Relaxed structures from a DFT study of Cr on Mo's site beside a vacancy of Te in free-standing monolayer 2H-MoTe2

They can include metastable forms and reference structures, such as a clean host or a free molecule. Learned potentials proposed many of the starting structures, and made any amorphous part.

A slab (CrMo35Te71, charge -1, net moment 3 μB), relaxed in HSE06:
107
Lattice="21.0747 0 0 -10.5374 18.2512 0 0 0 20" pbc="T T F"
Te -1.771 5.138 8.149
Te 1.771 5.138 8.15
Te -8.696 17.18 8.144
Te 8.695 17.179 8.143
Te 3.57 2.019 8.156
Te 7.053 2.023 8.233
Te 14.021 2.023 8.233
Te 17.504 2.018 8.156
Te -3.517 8.135 8.249
Te 3.518 8.135 8.249
Te -6.983 14.161 8.228
Te 6.983 14.161 8.229
Te -5.22 17.216 8.245
Te -1.739 17.225 8.249
Te 1.739 17.225 8.25
Te 5.22 17.215 8.246
Te 10.538 2.028 8.278
Te 5.261 5.072 8.291
Te 8.783 5.077 8.262
Te 12.293 5.077 8.262
Te 15.815 5.072 8.291
Te 0 8.118 8.295
Te 7.027 8.118 8.264
Te 10.538 8.119 8.293
Te 14.049 8.118 8.264
Te -5.26 11.147 8.288
Te 5.26 11.147 8.288
Te -1.751 11.157 8.259
Te 1.752 11.157 8.259
Te 8.778 11.157 8.27
Te 12.298 11.157 8.27
Te -3.494 14.18 8.258
Te 0 14.185 8.277
Te 3.494 14.18 8.259
Te 10.537 14.212 8.286
Te -0.001 1.994 8.467
Mo 1.909 3.164 9.917
Mo 19.164 3.165 9.917
Cr 10.536 17.924 9.874
Mo 3.556 0.016 9.987
Mo 7.064 0.007 10.034
Mo 14.011 0.007 10.034
Mo 17.519 0.015 9.987
Mo 5.281 2.983 10.018
Mo 15.793 2.983 10.019
Mo 8.768 3.05 10.048
Mo 12.307 3.051 10.049
Mo 0 6.019 10.018
Mo -3.448 6.117 10.032
Mo 3.449 6.117 10.031
Mo -8.692 15.202 10.016
Mo -5.253 15.18 10.039
Mo 5.253 15.179 10.039
Mo 8.691 15.201 10.017
Mo 0 18.231 10.049
Mo 7.041 6.1 10.052
Mo 10.537 6.07 10.059
Mo 14.034 6.1 10.052
Mo -1.784 9.145 10.052
Mo 1.784 9.144 10.052
Mo 5.267 9.105 10.061
Mo 8.764 9.137 10.063
Mo 12.311 9.137 10.063
Mo 15.808 9.105 10.061
Mo 0 12.15 10.059
Mo -7.023 12.174 10.058
Mo -3.487 12.169 10.059
Mo 3.488 12.169 10.06
Mo 7.023 12.174 10.058
Mo 10.537 12.159 10.052
Mo -1.759 15.211 10.052
Mo 1.759 15.21 10.053
Te 3.467 2.032 11.799
Te 7.022 2.021 11.835
Te 10.538 2.027 11.82
Te 14.053 2.021 11.836
Te 17.608 2.032 11.799
Te -1.734 5.034 11.833
Te 1.734 5.033 11.832
Te 5.239 5.051 11.777
Te 8.775 5.068 11.846
Te 12.3 5.068 11.846
Te 15.836 5.051 11.777
Te 0 8.081 11.789
Te 10.538 8.115 11.834
Te 5.262 11.15 11.833
Te -5.261 11.15 11.833
Te 8.782 11.168 11.849
Te 12.293 11.169 11.849
Te -3.507 14.196 11.844
Te 0 14.192 11.833
Te 3.507 14.195 11.844
Te 10.537 14.25 11.772
Te -5.261 17.244 11.795
Te -1.753 17.236 11.842
Te 1.753 17.236 11.841
Te 5.26 17.244 11.795
Te -8.787 17.295 11.764
Te 8.786 17.294 11.765
Te -3.505 8.104 11.85
Te 3.505 8.104 11.85
Te 7.022 8.108 11.855
Te 14.053 8.108 11.856
Te -1.751 11.149 11.857
Te 1.752 11.149 11.856
Te -7.007 14.202 11.851
Te 7.007 14.201 11.852

A slab (CrMo35Te71, charge -1, net moment 5 μB), relaxed in HSE06:
107
Lattice="21.0747 0 0 -10.5374 18.2512 0 0 0 20" pbc="T T F"
Te -1.769 5.178 8.121
Te -8.637 17.14 8.11
Te 3.562 2.002 8.183
Te 17.468 2.016 8.166
Te 1.76 5.127 8.186
Te -6.972 14.144 8.25
Te 5.201 17.211 8.24
Te 8.698 17.213 8.197
Te 7.051 2.018 8.253
Te 10.527 2.026 8.297
Te 14.006 2.022 8.261
Te 5.243 5.063 8.331
Te 8.772 5.073 8.286
Te 12.283 5.075 8.282
Te 15.812 5.091 8.304
Te 0.005 8.116 8.329
Te 3.516 8.135 8.27
Te 7.019 8.112 8.288
Te 10.529 8.113 8.307
Te 14.042 8.12 8.282
Te -3.52 8.154 8.259
Te -5.251 11.146 8.296
Te 5.262 11.146 8.305
Te 12.298 11.148 8.284
Te -1.743 11.16 8.277
Te 1.758 11.158 8.281
Te 8.774 11.153 8.289
Te -3.483 14.178 8.274
Te 0.007 14.184 8.296
Te 3.503 14.183 8.285
Te 7.003 14.173 8.254
Te 10.549 14.194 8.276
Te -5.203 17.212 8.269
Te -1.733 17.222 8.271
Te 1.737 17.224 8.27
Te -0.034 1.97 8.666
Mo 19.047 3.268 9.942
Cr 10.66 17.806 9.878
Mo 17.455 0.022 10.005
Mo 5.281 2.956 10.046
Mo 15.78 3.006 10.035
Mo 1.946 3.167 9.966
Mo -0.02 6.007 10.044
Mo -3.451 6.14 10.042
Mo -8.705 15.18 10.023
Mo 8.743 15.192 10.029
Mo -6.982 18.242 10.006
Mo 7.077 0.006 10.057
Mo 8.762 3.044 10.072
Mo 12.289 3.047 10.07
Mo 3.43 6.13 10.063
Mo 7.034 6.097 10.077
Mo 10.53 6.07 10.079
Mo 14.03 6.101 10.067
Mo 5.264 9.107 10.084
Mo 8.762 9.133 10.082
Mo 12.299 9.132 10.078
Mo 15.806 9.115 10.075
Mo -1.789 9.152 10.07
Mo 1.795 9.151 10.078
Mo -7.013 12.156 10.071
Mo -3.484 12.168 10.076
Mo 0.006 12.152 10.08
Mo 3.498 12.168 10.081
Mo 7.02 12.175 10.075
Mo 10.54 12.163 10.064
Mo -5.24 15.173 10.055
Mo -1.752 15.207 10.073
Mo 1.76 15.212 10.073
Mo 5.266 15.207 10.056
Mo 0.002 18.233 10.072
Mo 3.479 18.242 10.056
Te 8.799 17.336 11.739
Te 3.478 2.005 11.837
Te 10.53 2.026 11.848
Te 14.044 2.023 11.848
Te 17.569 2.012 11.829
Te 5.226 5.041 11.792
Te 15.834 5.069 11.794
Te -0.001 8.084 11.803
Te 10.552 14.234 11.803
Te -8.748 17.245 11.812
Te -5.248 17.233 11.812
Te 5.249 17.237 11.839
Te 7.025 2.014 11.865
Te 1.723 5.036 11.869
Te -1.757 5.065 11.89
Te 8.769 5.065 11.868
Te 12.295 5.069 11.864
Te -3.512 8.119 11.868
Te 3.506 8.112 11.883
Te 7.019 8.107 11.877
Te 10.532 8.112 11.855
Te 14.047 8.111 11.868
Te -5.256 11.149 11.854
Te -1.748 11.152 11.876
Te 1.758 11.155 11.88
Te 5.268 11.154 11.858
Te 8.783 11.169 11.862
Te 12.293 11.162 11.861
Te -7.003 14.186 11.853
Te -3.5 14.191 11.864
Te 0.006 14.191 11.856
Te 3.52 14.201 11.857
Te 7.031 14.217 11.856
Te -1.746 17.23 11.866
Te 1.753 17.234 11.865

A slab (CrMo35Te71, charge -1, net moment 1 μB), relaxed in HSE06:
107
Lattice="21.0747 0 0 -10.5374 18.2512 0 0 0 20" pbc="T T F"
Te 1.764 5.143 8.133
Te 3.556 2.017 8.172
Te 14.026 2.021 8.249
Te 17.519 2.018 8.179
Te -1.773 5.127 8.165
Te -6.99 14.161 8.245
Te 6.991 14.166 8.247
Te -8.699 17.184 8.151
Te 8.708 17.186 8.165
Te 7.049 2.023 8.252
Te 10.537 2.026 8.292
Te 5.258 5.073 8.297
Te 8.782 5.073 8.277
Te 12.294 5.072 8.28
Te 15.815 5.071 8.3
Te -3.518 8.13 8.262
Te -0.002 8.117 8.304
Te 3.519 8.138 8.257
Te 7.027 8.115 8.277
Te 10.538 8.113 8.302
Te 14.049 8.115 8.279
Te -5.259 11.144 8.298
Te 5.26 11.149 8.295
Te -1.753 11.157 8.272
Te 1.752 11.159 8.269
Te 8.776 11.153 8.282
Te 12.297 11.151 8.28
Te -3.496 14.182 8.271
Te -0.001 14.187 8.291
Te 3.497 14.183 8.273
Te 10.536 14.2 8.282
Te -5.23 17.22 8.268
Te -1.743 17.226 8.266
Te 1.739 17.226 8.265
Te 5.223 17.217 8.251
Te 0.001 2.002 8.403
Mo 1.889 3.188 9.924
Mo 19.215 3.154 9.925
Cr 10.557 17.968 9.883
Mo 3.527 0.01 10.007
Mo 14.017 0.002 10.048
Mo 17.516 0.009 10
Mo 5.27 2.991 10.029
Mo 15.797 2.991 10.031
Mo 0.005 6.011 10.022
Mo -3.449 6.11 10.046
Mo 3.449 6.113 10.034
Mo -8.718 15.201 10.023
Mo 8.72 15.199 10.025
Mo 7.058 0.007 10.051
Mo 8.768 3.047 10.064
Mo 12.306 3.044 10.064
Mo 7.035 6.095 10.063
Mo 10.537 6.07 10.073
Mo 14.04 6.097 10.066
Mo -1.785 9.143 10.063
Mo 1.783 9.144 10.059
Mo 5.268 9.109 10.07
Mo 8.768 9.132 10.075
Mo 12.308 9.133 10.075
Mo 15.809 9.105 10.074
Mo -7.024 12.168 10.067
Mo -3.491 12.169 10.071
Mo 0 12.15 10.071
Mo 3.491 12.168 10.07
Mo 7.021 12.172 10.068
Mo 10.539 12.159 10.061
Mo -5.256 15.182 10.051
Mo -1.762 15.211 10.066
Mo 1.758 15.211 10.066
Mo 5.257 15.189 10.051
Mo -0.003 18.233 10.065
Te 3.449 2.023 11.802
Te 7.011 2.025 11.847
Te 10.537 2.026 11.838
Te 14.059 2.019 11.847
Te 17.624 2.036 11.797
Te -1.717 5.027 11.838
Te 1.726 5.039 11.85
Te 15.838 5.049 11.796
Te 5.232 5.053 11.792
Te 0.001 8.076 11.794
Te 10.537 8.112 11.849
Te -5.263 11.149 11.846
Te 5.262 11.15 11.846
Te -0.001 14.191 11.846
Te 10.537 14.24 11.793
Te -5.271 17.242 11.807
Te 5.265 17.244 11.816
Te -8.789 17.282 11.787
Te 8.802 17.302 11.767
Te 8.772 5.067 11.859
Te 12.301 5.065 11.858
Te -3.503 8.1 11.862
Te 3.504 8.102 11.854
Te 7.021 8.106 11.864
Te 14.053 8.107 11.867
Te -1.752 11.148 11.867
Te 1.752 11.147 11.866
Te 8.782 11.166 11.857
Te 12.292 11.165 11.859
Te -7.018 14.202 11.852
Te -3.511 14.195 11.857
Te 3.511 14.196 11.854
Te 7.017 14.206 11.854
Te -1.756 17.235 11.857
Te 1.755 17.236 11.855

A slab (CrMo35Te71, charge -2, net moment 4 μB), relaxed in r2SCAN+rVV10:
107
Lattice="21.2375 0 0 -10.6187 18.3922 0 0 0 20" pbc="T T F"
Te 3.585 2.005 8.145
Te 17.648 2.005 8.144
Te -1.772 5.153 8.099
Te 1.768 5.154 8.099
Te 7.102 2.038 8.194
Te 10.617 2.045 8.224
Te 14.131 2.038 8.194
Te 8.842 5.116 8.202
Te 12.391 5.116 8.202
Te -3.541 8.217 8.17
Te 3.538 8.218 8.171
Te 7.075 8.183 8.199
Te 10.617 8.187 8.231
Te 14.159 8.183 8.2
Te -5.297 11.241 8.226
Te -1.762 11.249 8.187
Te 1.757 11.249 8.187
Te 5.294 11.241 8.226
Te 8.844 11.259 8.206
Te 12.389 11.259 8.206
Te -7.037 14.282 8.171
Te -3.522 14.298 8.203
Te -0.002 14.3 8.217
Te 3.518 14.298 8.203
Te 7.034 14.283 8.17
Te -5.258 17.348 8.214
Te 5.254 17.348 8.214
Te -8.772 17.366 8.181
Te -1.755 17.363 8.195
Te 1.751 17.362 8.195
Te 8.769 17.366 8.181
Te 5.263 5.114 8.284
Te 15.971 5.114 8.284
Te -0.002 8.15 8.289
Te 10.617 14.359 8.273
Mo 3.637 0.014 10.001
Mo 7.13 -0.002 10.002
Mo 17.596 0.016 10.001
Te -0.002 1.875 10
Mo 5.328 2.984 10.001
Mo 15.906 2.983 10.001
Mo 8.84 3.077 10.002
Mo 12.393 3.077 10.002
Mo 2.136 3.334 10
Mo 19.097 3.332 10
Mo -0.002 5.992 9.999
Mo 10.617 6.118 10.002
Mo -3.428 6.24 10.001
Mo 3.425 6.24 10.001
Mo 7.099 6.16 10.001
Mo 14.134 6.16 10.001
Mo -5.3 9.181 10.002
Mo -1.828 9.24 10.001
Mo 1.824 9.24 10.001
Mo 5.297 9.181 10.002
Mo 8.824 9.219 10.002
Mo 12.409 9.219 10.002
Mo -0.002 12.244 10.002
Mo -7.071 12.274 10.002
Mo -3.503 12.266 10.002
Mo 3.499 12.266 10.002
Mo 7.067 12.274 10.002
Mo 10.617 12.257 10.002
Mo -8.714 15.311 10.002
Mo -5.292 15.287 10.002
Mo -1.769 15.331 10.002
Mo 1.765 15.331 10.002
Mo 5.288 15.287 10.002
Mo 8.709 15.311 10.002
Cr 10.617 17.681 10.002
Mo -0.002 18.371 10.002
Mo 3.483 18.39 10.001
Te 5.263 5.114 11.718
Te 15.971 5.114 11.718
Te -0.002 8.148 11.712
Te 10.617 14.359 11.732
Te 7.101 2.038 11.809
Te 10.617 2.045 11.78
Te 14.132 2.038 11.808
Te 8.842 5.116 11.801
Te 12.392 5.116 11.801
Te -3.541 8.217 11.832
Te 3.537 8.217 11.832
Te 7.074 8.183 11.804
Te 10.617 8.186 11.773
Te 14.159 8.183 11.804
Te -5.297 11.241 11.778
Te -1.761 11.248 11.815
Te 1.757 11.248 11.815
Te 5.293 11.241 11.778
Te 8.844 11.259 11.798
Te 12.39 11.259 11.798
Te -7.037 14.282 11.834
Te -3.522 14.298 11.801
Te -0.002 14.299 11.786
Te 3.518 14.298 11.801
Te 7.033 14.283 11.834
Te -5.258 17.349 11.789
Te 5.254 17.349 11.788
Te -8.772 17.367 11.823
Te -1.755 17.363 11.808
Te 1.751 17.363 11.808
Te 8.768 17.367 11.823
Te 3.583 2.006 11.856
Te 17.649 2.006 11.857
Te -1.771 5.152 11.901
Te 1.767 5.153 11.901

A slab (CrMo35Te71, charge -2, net moment 2 μB), relaxed in r2SCAN+rVV10:
107
Lattice="21.2375 0 0 -10.6187 18.3922 0 0 0 20" pbc="T T F"
Te 3.617 2.02 8.116
Te 17.617 2.019 8.117
Te -1.777 5.112 8.109
Te 1.773 5.111 8.11
Te 7.119 2.04 8.191
Te 10.617 2.044 8.228
Te 14.115 2.04 8.191
Te 8.847 5.124 8.197
Te 12.387 5.124 8.197
Te -3.539 8.203 8.17
Te 3.535 8.203 8.17
Te 7.076 8.19 8.196
Te 10.617 8.199 8.232
Te 14.157 8.19 8.196
Te -5.297 11.24 8.227
Te -1.761 11.235 8.186
Te 1.756 11.235 8.186
Te 5.293 11.24 8.227
Te 8.845 11.273 8.202
Te 12.388 11.273 8.202
Te -7.035 14.293 8.163
Te -3.52 14.295 8.199
Te -0.002 14.29 8.219
Te 3.516 14.295 8.2
Te 7.031 14.293 8.163
Te -8.757 17.403 8.182
Te -5.248 17.361 8.226
Te -1.748 17.356 8.186
Te 1.744 17.356 8.186
Te 5.245 17.36 8.226
Te 8.754 17.402 8.183
Te 5.273 5.116 8.289
Te 15.961 5.115 8.289
Te -0.002 8.118 8.294
Te 10.617 14.385 8.273
Mo 7.158 0.001 9.999
Mo 14.076 0.001 9.999
Mo 3.652 0.082 9.997
Mo 17.582 0.081 9.998
Te -0.002 1.846 9.996
Mo 5.341 2.977 9.999
Mo 15.893 2.977 10
Mo 8.843 3.089 10
Mo 12.391 3.089 10
Mo 2.161 3.271 9.999
Mo 19.072 3.273 10
Mo -0.002 5.95 10
Mo 10.617 6.125 10
Mo -3.424 6.224 10
Mo 3.421 6.224 10
Mo 7.111 6.169 10
Mo 14.123 6.169 10
Mo -5.298 9.174 10
Mo -1.828 9.224 10
Mo 1.823 9.224 10
Mo 5.294 9.174 10
Mo 8.822 9.233 9.999
Mo 12.411 9.233 9.999
Mo -0.002 12.23 10
Mo -7.072 12.285 9.998
Mo -3.498 12.263 9.999
Mo 3.494 12.263 10
Mo 7.068 12.286 9.999
Mo 10.617 12.275 9.998
Mo -8.7 15.332 9.997
Mo -5.291 15.284 9.998
Mo -1.769 15.331 9.999
Mo 1.766 15.331 10
Mo 5.287 15.284 9.999
Mo 8.697 15.331 9.997
Cr 10.618 17.615 9.996
Mo -0.002 18.358 10
Te 5.273 5.115 11.711
Te 15.961 5.115 11.711
Te -0.002 8.118 11.706
Te 10.617 14.386 11.722
Te 7.119 2.039 11.808
Te 10.617 2.044 11.772
Te 14.115 2.039 11.808
Te 8.847 5.124 11.803
Te 12.387 5.124 11.803
Te -3.539 8.203 11.831
Te 3.535 8.203 11.83
Te 7.077 8.191 11.803
Te 10.617 8.199 11.767
Te 14.157 8.191 11.803
Te -5.297 11.241 11.771
Te -1.761 11.236 11.813
Te 1.757 11.235 11.813
Te 5.293 11.241 11.771
Te 8.846 11.274 11.795
Te 12.388 11.274 11.795
Te -7.036 14.294 11.833
Te -3.521 14.296 11.799
Te -0.002 14.291 11.78
Te 3.517 14.296 11.799
Te 7.032 14.294 11.833
Te -8.758 17.403 11.811
Te -5.25 17.361 11.771
Te -1.748 17.356 11.813
Te 1.744 17.356 11.813
Te 5.246 17.36 11.772
Te 8.757 17.403 11.811
Te 3.616 2.018 11.881
Te 17.618 2.018 11.881
Te -1.777 5.111 11.891
Te 1.773 5.11 11.889

A slab (CrMo35Te71, charge -2, net moment 6 μB), relaxed in r2SCAN+rVV10:
107
Lattice="21.2375 0 0 -10.6187 18.3922 0 0 0 20" pbc="T T F"
Te -1.754 5.22 8.058
Te 1.762 5.181 8.102
Te 5.219 17.315 8.145
Te 3.562 2 8.166
Te 7.098 2.036 8.196
Te 10.624 2.043 8.212
Te 14.162 2.029 8.199
Te 17.73 1.981 8.223
Te 8.844 5.108 8.204
Te 12.404 5.103 8.21
Te -3.547 8.226 8.179
Te 3.543 8.226 8.171
Te 7.076 8.175 8.199
Te 10.619 8.173 8.219
Te 14.162 8.175 8.199
Te -5.299 11.244 8.211
Te 5.292 11.237 8.212
Te 8.843 11.246 8.209
Te 12.392 11.242 8.205
Te -1.765 11.256 8.188
Te 1.756 11.257 8.185
Te -7.05 14.281 8.185
Te -3.527 14.299 8.203
Te -0.006 14.302 8.207
Te 3.513 14.289 8.202
Te 7.033 14.277 8.184
Te 10.617 14.323 8.235
Te -8.76 17.349 8.161
Te -5.254 17.345 8.196
Te 8.772 17.349 8.207
Te -1.756 17.364 8.195
Te 1.75 17.363 8.203
Te 5.26 5.112 8.276
Te 15.981 5.11 8.259
Te 0.006 8.181 8.276
Te -0.01 1.879 9.999
Mo 5.323 2.989 9.999
Mo 15.921 3.012 9.999
Mo 8.851 3.067 9.999
Mo 12.401 3.054 9.999
Mo 2.106 3.362 10
Mo 19.174 3.468 10
Mo -0.007 6.045 10
Mo 10.621 6.115 9.999
Mo 14.163 6.148 9.999
Mo -3.442 6.232 10
Mo 3.434 6.247 9.999
Mo 7.093 6.15 9.999
Mo -5.309 9.198 9.999
Mo -1.818 9.246 9.999
Mo 5.302 9.19 9.999
Mo 8.835 9.201 9.998
Mo 12.403 9.199 9.998
Mo 1.825 9.253 9.999
Mo -7.066 12.257 9.998
Mo -3.516 12.265 9.999
Mo -0.004 12.256 9.999
Mo 3.505 12.257 9.999
Mo 7.054 12.256 9.998
Mo 10.622 12.254 9.998
Mo -8.769 15.291 9.999
Mo -5.292 15.302 9.999
Mo -1.767 15.329 9.999
Mo 1.756 15.321 9.999
Mo 5.27 15.306 9.998
Mo 8.76 15.265 9.998
Cr 10.659 17.682 10.001
Mo 6.889 18.27 9.998
Mo -6.973 18.365 9.999
Mo -3.498 18.384 9.999
Mo -0.006 18.382 9.999
Mo 3.516 18.368 9.999
Te 5.26 5.112 11.722
Te 15.981 5.11 11.739
Te 0.006 8.182 11.724
Te 3.562 2 11.833
Te 7.098 2.036 11.802
Te 10.624 2.043 11.787
Te 14.162 2.029 11.8
Te 17.731 1.979 11.776
Te 8.844 5.108 11.795
Te 12.404 5.104 11.789
Te -3.547 8.227 11.82
Te 3.543 8.226 11.828
Te 7.076 8.176 11.798
Te 10.619 8.173 11.778
Te 14.162 8.175 11.799
Te -5.3 11.244 11.786
Te 5.293 11.238 11.785
Te 8.843 11.246 11.788
Te 12.391 11.242 11.791
Te -1.766 11.256 11.811
Te 1.756 11.258 11.814
Te -7.05 14.281 11.812
Te -3.527 14.299 11.796
Te -0.006 14.302 11.791
Te 3.513 14.289 11.795
Te 7.034 14.277 11.813
Te 10.617 14.323 11.761
Te -8.76 17.348 11.838
Te -5.254 17.344 11.802
Te 8.771 17.348 11.791
Te -1.756 17.363 11.803
Te 1.75 17.363 11.795
Te -1.757 5.221 11.942
Te 1.764 5.182 11.898
Te 5.22 17.315 11.852

A slab (CrMo35Te71, charge -2, net moment 4 μB), relaxed in r2SCAN+rVV10:
107
Lattice="21.2375 0 0 -10.6187 18.3922 0 0 0 20" pbc="T T F"
Te 3.637 2.04 8.142
Te 1.784 5.212 8.121
Te 8.723 17.285 8.11
Te 14.137 2.04 8.245
Te 17.655 2.024 8.162
Te -1.768 5.153 8.175
Te 3.544 8.229 8.235
Te -7.052 14.286 8.227
Te 7.015 14.256 8.218
Te -8.783 17.353 8.172
Te -5.255 17.353 8.247
Te 7.121 2.042 8.251
Te 10.628 2.044 8.294
Te 5.287 5.128 8.315
Te 8.853 5.116 8.272
Te 12.395 5.115 8.277
Te 15.956 5.102 8.324
Te -3.541 8.194 8.257
Te -0.001 8.176 8.319
Te 7.08 8.185 8.271
Te 10.622 8.183 8.305
Te 14.163 8.178 8.277
Te -5.304 11.238 8.299
Te -1.769 11.245 8.263
Te 5.291 11.24 8.291
Te 8.843 11.246 8.269
Te 12.39 11.25 8.274
Te 1.755 11.253 8.259
Te -3.526 14.296 8.266
Te -0.005 14.3 8.285
Te 3.508 14.294 8.255
Te 10.605 14.337 8.303
Te -1.75 17.363 8.256
Te 1.753 17.361 8.257
Te 5.263 17.352 8.277
Te 0.058 1.939 8.808
Cr 10.518 17.888 9.884
Mo 3.615 0.048 9.993
Mo 17.69 0.022 10.003
Mo 5.33 3.004 10.035
Mo 15.927 2.975 10.046
Mo 19.259 3.186 9.973
Mo 2.077 3.294 9.951
Mo 0.015 6.048 10.039
Mo 3.454 6.228 10.04
Mo -8.759 15.343 10.026
Mo -5.306 15.301 10.048
Mo 5.283 15.273 10.049
Mo 8.705 15.319 10.023
Mo 14.108 0.013 10.054
Mo 8.85 3.077 10.069
Mo 12.413 3.072 10.071
Mo 10.622 6.117 10.077
Mo 14.147 6.146 10.074
Mo -3.451 6.177 10.059
Mo 7.102 6.155 10.065
Mo -1.808 9.225 10.069
Mo 1.811 9.236 10.062
Mo 5.3 9.188 10.069
Mo 8.831 9.217 10.074
Mo 12.411 9.214 10.078
Mo 15.935 9.176 10.078
Mo -0.006 12.247 10.071
Mo -7.084 12.283 10.068
Mo -3.514 12.268 10.072
Mo 3.501 12.274 10.068
Mo 7.071 12.269 10.065
Mo 10.612 12.253 10.06
Mo -1.774 15.335 10.066
Mo 1.771 15.332 10.066
Mo -3.494 18.39 10.051
Mo 0.004 18.368 10.068
Te 10.625 2.041 11.846
Te 5.264 5.106 11.779
Te 15.975 5.082 11.794
Te 0.006 8.148 11.795
Te -5.308 11.247 11.848
Te 5.294 11.244 11.846
Te 10.605 14.375 11.77
Te -5.306 17.378 11.814
Te 5.307 17.369 11.794
Te 8.831 17.387 11.811
Te -8.882 17.48 11.751
Te 3.531 2.021 11.851
Te 7.083 2.038 11.855
Te 14.163 2.033 11.87
Te 17.741 2.02 11.857
Te -1.729 5.069 11.876
Te 1.773 5.109 11.89
Te 8.842 5.112 11.871
Te 12.399 5.109 11.873
Te -3.53 8.176 11.883
Te 3.534 8.2 11.882
Te 7.073 8.179 11.87
Te 10.619 8.184 11.85
Te 14.165 8.174 11.879
Te -1.768 11.243 11.88
Te 1.759 11.246 11.877
Te 8.846 11.261 11.866
Te 12.384 11.266 11.866
Te -7.076 14.329 11.87
Te -3.543 14.313 11.858
Te -0.005 14.305 11.851
Te 3.523 14.305 11.868
Te 7.042 14.295 11.877
Te -1.767 17.369 11.868
Te 1.766 17.366 11.87

A slab (CrMo35Te71, charge -2, net moment 6 μB), relaxed in r2SCAN+rVV10:
107
Lattice="21.2375 0 0 -10.6187 18.3922 0 0 0 20" pbc="T T F"
Te 3.708 1.988 8.056
Te 17.597 2.021 8.106
Te -1.797 5.149 8.134
Te 7.157 2.027 8.196
Te 10.631 2.035 8.208
Te 14.119 2.04 8.204
Te 1.711 5.073 8.207
Te 5.303 5.092 8.244
Te 8.851 5.122 8.206
Te 12.375 5.126 8.207
Te 15.906 5.117 8.231
Te -3.558 8.194 8.205
Te -0.013 8.178 8.209
Te 3.529 8.156 8.196
Te 7.072 8.187 8.206
Te 10.609 8.206 8.217
Te 14.143 8.2 8.203
Te -1.767 11.233 8.196
Te 1.763 11.22 8.205
Te 5.295 11.23 8.211
Te -5.307 11.252 8.211
Te 8.844 11.279 8.208
Te 12.381 11.285 8.21
Te -7.034 14.302 8.164
Te -3.51 14.289 8.202
Te 0.007 14.283 8.206
Te 3.52 14.285 8.204
Te 7.033 14.293 8.169
Te -5.235 17.345 8.224
Te -1.732 17.346 8.191
Te 1.758 17.35 8.195
Te -8.751 17.431 8.201
Te 5.254 17.351 8.213
Te 8.751 17.412 8.191
Te 10.622 14.41 8.276
Mo 3.695 0.103 10
Mo 17.562 0.082 10.001
Te 0.001 1.93 10.002
Mo 5.387 2.997 10
Mo 15.884 3.04 10.001
Mo 2.313 3.119 10
Mo 8.883 3.073 10
Mo 12.375 3.075 10.001
Mo 19.017 3.26 10.001
Mo -0.092 6.149 10.001
Mo 3.494 6.142 10
Mo 7.091 6.148 10
Mo 10.611 6.149 10
Mo -3.54 6.162 10.001
Mo 14.131 6.161 10
Mo -1.779 9.21 10
Mo 1.771 9.181 10
Mo 5.29 9.187 10
Mo 8.83 9.23 10
Mo 12.387 9.233 10
Mo 15.914 9.212 10
Mo -0.003 12.242 10
Mo 3.52 12.248 10
Mo -7.066 12.293 9.999
Mo -3.517 12.254 10
Mo 7.054 12.277 10
Mo 10.612 12.296 9.999
Mo -5.28 15.276 9.999
Mo -1.747 15.316 10
Mo 1.762 15.315 10
Mo 5.287 15.29 10
Mo 8.696 15.345 10
Mo -8.689 15.354 9.999
Cr 10.614 17.712 10
Mo -3.454 18.375 10
Mo 0.012 18.368 10
Mo 3.49 18.379 10.001
Te 10.623 14.41 11.722
Te 7.157 2.027 11.804
Te 10.631 2.034 11.793
Te 14.119 2.039 11.798
Te 1.711 5.073 11.794
Te 5.303 5.092 11.756
Te 8.851 5.122 11.795
Te 12.375 5.126 11.794
Te 15.906 5.117 11.77
Te -3.558 8.195 11.796
Te -0.013 8.178 11.792
Te 3.529 8.156 11.804
Te 7.072 8.187 11.794
Te 10.609 8.206 11.782
Te 14.142 8.201 11.797
Te -1.767 11.234 11.804
Te 1.763 11.22 11.795
Te 5.296 11.23 11.789
Te -5.307 11.252 11.788
Te 8.844 11.279 11.791
Te 12.381 11.285 11.789
Te -7.035 14.302 11.835
Te -3.51 14.288 11.797
Te 0.006 14.283 11.795
Te 3.52 14.285 11.796
Te 7.033 14.292 11.831
Te -5.235 17.345 11.776
Te -1.732 17.346 11.809
Te 1.758 17.35 11.806
Te -8.752 17.431 11.797
Te 5.253 17.351 11.788
Te 8.753 17.412 11.809
Te 3.708 1.989 11.944
Te 17.597 2.021 11.897
Te -1.798 5.15 11.868
